Relaxed structures from a DFT study of the gas-phase protolysis Ru(C2H5)Cp(CO)2 + CH3CH(CH3)OH → Ru(CH3CH(CH3)O)Cp(CO)2 + C2H6

They can include metastable forms and fragments. Learned potentials proposed many of the starting structures.

A free molecule (10 C, 12 H, 3 O and 1 Ru atoms, singlet), relaxed in ωB97X-D3(BJ):
26
pbc="F F F"
Ru -0.682 -0.215 0.946
C 2.241 -1.517 -1.947
H 3.303 -1.309 -2.159
H 2.14 -2.572 -1.652
H 1.662 -1.364 -2.872
C 1.703 -0.609 -0.841
H 2.322 -0.784 0.068
C 1.848 0.866 -1.228
H 1.254 1.075 -2.135
H 1.489 1.527 -0.424
H 2.899 1.127 -1.435
O 0.371 -0.983 -0.607
C -2.774 0.315 1.468
H -3.342 -0.2 2.243
C -1.959 1.46 1.655
H -1.793 1.979 2.599
C -1.41 1.834 0.373
H -0.763 2.686 0.172
C -1.907 0.914 -0.586
H -1.614 0.874 -1.634
C -2.735 -0.038 0.069
H -3.265 -0.862 -0.406
C 0.806 0.233 1.993
O 1.664 0.566 2.675
C -0.706 -1.971 1.626
O -0.751 -3.034 2.038
